Relaxed structures: P63mc CdS(10-10) on P4/nmm LaOBr(001)

3 cells of CdS(10-10) on 5 of LaOBr(001), with [1-210] along [100]; the film is strained by +2.1% and −0.1% in the plane and −0.8% along its normal. The learned potential PET-MAD placed the film on the substrate, for up to three pairs of terminations. DFT then relaxed up to 6 Å on each side of the interface, with the rest of the substrate held and the rest of the film rigid, and the same atoms of each slab alone.

The interface (30 Br, 36 Cd, 30 La, 30 O and 36 S atoms), relaxed in r2SCAN+rVV10:
162
Lattice="4.1433 0 0 0 20.7165 0 0 0 56" pbc="T T F"
Br 2.07 0.003 7.073
Br 2.07 4.146 7.073
Br 2.07 8.29 7.073
Br 2.07 12.433 7.073
Br 2.07 16.576 7.073
La 0.003 2.072 8.661
La 0.003 6.215 8.661
La 0.003 10.358 8.661
La 0.003 14.502 8.661
La 0.003 18.645 8.661
O 0.007 0.002 9.858
O 2.076 2.072 9.856
O 0.007 4.145 9.858
O 2.076 6.216 9.856
O 0.007 8.289 9.858
O 2.076 10.359 9.856
O 0.007 12.432 9.858
O 2.076 14.502 9.856
O 0.007 16.575 9.858
O 2.076 18.645 9.856
La 2.073 0.003 11.059
La 2.073 4.146 11.059
La 2.073 8.289 11.059
La 2.073 12.432 11.059
La 2.073 16.576 11.059
Br 0 2.072 12.55
Br 0 6.215 12.55
Br 0 10.358 12.55
Br 0 14.502 12.55
Br 0 18.645 12.55
Br 2.072 0 14.575
Br 2.072 4.143 14.575
Br 2.072 8.287 14.575
Br 2.072 12.43 14.575
Br 2.072 16.573 14.575
La 0 2.072 16.069
La 0 6.215 16.069
La 0 10.358 16.069
La 0 14.502 16.069
La 0 18.645 16.069
O 0 0 17.263
O 2.072 2.072 17.263
O 0 4.143 17.263
O 2.072 6.215 17.263
O 0 8.287 17.263
O 2.072 10.358 17.263
O 0 12.43 17.263
O 2.072 14.502 17.263
O 0 16.573 17.263
O 2.072 18.645 17.263
La 2.072 0 18.458
La 2.072 4.143 18.458
La 2.072 8.287 18.458
La 2.072 12.43 18.458
La 2.072 16.573 18.458
Br 0 2.072 19.951
Br 0 6.215 19.951
Br 0 10.358 19.951
Br 0 14.502 19.951
Br 0 18.645 19.951
Br 2.072 0 21.976
Br 2.072 4.143 21.976
Br 2.072 8.287 21.976
Br 2.072 12.43 21.976
Br 2.072 16.573 21.976
La 0 6.205 23.431
La 0 18.656 23.444
La 0 2.072 23.523
La 0 10.395 23.477
La 0 14.467 23.468
O 2.071 6.199 24.605
O 0 8.308 24.578
O 0 16.556 24.578
O 2.072 18.665 24.623
O 0 0.005 24.713
O 2.072 2.068 24.729
O 0 4.139 24.691
O 2.072 10.398 24.683
O 0 12.431 24.745
O 2.072 14.464 24.663
La 2.071 8.284 25.772
La 2.072 16.563 25.775
La 2.071 4.185 25.881
La 2.071 12.443 25.945
La 2.072 20.683 25.892
Br 4.143 6.354 27.252
Br 0 18.489 27.294
Br 0 10.212 27.447
Br 0 14.627 27.415
Br 0.001 2.102 27.527
S 2.069 12.414 29.648
S 2.069 5.335 29.803
S 2.07 19.471 29.871
Cd 2.067 10.047 30.284
Cd 2.067 3.001 30.423
Cd 2.067 17.097 30.401
Cd 4.14 6.176 30.936
Cd 4.141 13.187 30.868
S 4.139 8.808 31.039
S 4.139 15.812 31.024
Cd 4.141 20.078 31.114
S 4.139 1.907 31.233
S 4.139 12.3 33.337
S 4.139 5.412 33.417
Cd 4.139 9.726 33.453
Cd 4.14 16.584 33.47
S 4.139 19.131 33.486
Cd 4.14 2.89 33.574
S 2.068 1.895 34.61
Cd 2.068 6.225 34.613
S 2.068 8.801 34.61
Cd 2.068 13.131 34.613
S 2.068 15.706 34.61
Cd 2.068 20.036 34.613
Cd 2.068 2.772 36.993
S 2.068 5.346 36.997
Cd 2.068 9.677 36.993
S 2.068 12.252 36.997
Cd 2.068 16.583 36.993
S 2.068 19.157 36.997
S 4.14 1.895 38.175
Cd 4.139 6.225 38.178
S 4.14 8.801 38.175
Cd 4.139 13.131 38.178
S 4.14 15.706 38.175
Cd 4.139 20.036 38.178
Cd 4.14 2.772 40.558
S 4.14 5.346 40.563
Cd 4.14 9.677 40.558
S 4.14 12.252 40.563
Cd 4.14 16.583 40.558
S 4.14 19.157 40.563
S 2.068 1.895 41.741
Cd 2.068 6.225 41.744
S 2.068 8.801 41.741
Cd 2.068 13.131 41.744
S 2.068 15.706 41.741
Cd 2.068 20.036 41.744
Cd 2.068 2.772 44.124
S 2.068 5.346 44.128
Cd 2.068 9.677 44.124
S 2.068 12.252 44.128
Cd 2.068 16.583 44.124
S 2.068 19.157 44.128
Cd 4.14 6.284 45.235
Cd 4.14 13.19 45.235
Cd 4.14 20.095 45.235
S 4.14 1.931 45.326
S 4.14 8.836 45.326
S 4.14 15.741 45.326
S 4.141 5.431 47.657
S 4.141 12.336 47.657
S 4.141 19.242 47.657
Cd 0 2.818 47.77
Cd 0 9.724 47.77
Cd 0 16.629 47.77
Cd 2.068 6.71 48.253
Cd 2.068 13.615 48.253
Cd 2.068 20.521 48.253
S 2.071 2.102 48.981
S 2.071 9.007 48.981
S 2.071 15.913 48.981

The strained slab of P63mc CdS(10-10) alone (36 Cd and 36 S atoms), relaxed in r2SCAN+rVV10:
72
Lattice="4.1433 0 0 0 20.7165 0 0 0 33.6" pbc="T T F"
S 2.068 5.535 7.191
S 2.069 12.442 7.19
S 2.069 19.346 7.188
Cd 2.066 3.237 7.917
Cd 2.065 10.145 7.917
Cd 2.066 17.048 7.915
Cd 4.14 6.258 8.397
Cd 4.14 13.163 8.397
Cd 4.141 20.067 8.396
S 4.138 1.964 8.513
S 4.138 8.871 8.513
S 4.137 15.776 8.511
S 4.137 5.374 10.845
S 4.137 12.28 10.846
S 4.137 19.185 10.845
Cd 4.137 2.821 10.932
Cd 4.137 9.727 10.932
Cd 4.137 16.633 10.932
S 2.066 1.882 12.04
Cd 2.065 6.213 12.043
S 2.066 8.788 12.04
Cd 2.065 13.118 12.043
S 2.066 15.693 12.04
Cd 2.065 20.024 12.043
Cd 2.066 2.759 14.423
S 2.066 5.333 14.428
Cd 2.066 9.665 14.423
S 2.066 12.239 14.428
Cd 2.066 16.57 14.423
S 2.066 19.144 14.428
S 4.137 1.882 15.606
Cd 4.137 6.213 15.609
S 4.137 8.788 15.606
Cd 4.137 13.118 15.609
S 4.137 15.693 15.606
Cd 4.137 20.024 15.609
Cd 4.138 2.759 17.989
S 4.138 5.333 17.993
Cd 4.138 9.665 17.989
S 4.138 12.239 17.993
Cd 4.138 16.57 17.989
S 4.138 19.144 17.993
S 2.066 1.882 19.171
Cd 2.065 6.213 19.174
S 2.066 8.788 19.171
Cd 2.065 13.118 19.174
S 2.066 15.693 19.171
Cd 2.065 20.024 19.174
Cd 2.066 2.759 21.554
S 2.066 5.333 21.559
Cd 2.066 9.665 21.554
S 2.066 12.239 21.559
Cd 2.066 16.57 21.554
S 2.066 19.144 21.559
Cd 4.138 6.271 22.665
Cd 4.138 13.177 22.665
Cd 4.138 20.082 22.665
S 4.138 1.918 22.756
S 4.138 8.823 22.756
S 4.138 15.729 22.756
S 4.138 5.418 25.088
S 4.138 12.324 25.088
S 4.138 19.229 25.088
Cd 4.141 2.805 25.201
Cd 4.141 9.711 25.201
Cd 4.141 16.616 25.201
Cd 2.066 6.697 25.683
Cd 2.066 13.603 25.683
Cd 2.066 20.508 25.683
S 2.069 2.089 26.412
S 2.069 8.995 26.412
S 2.069 15.9 26.412
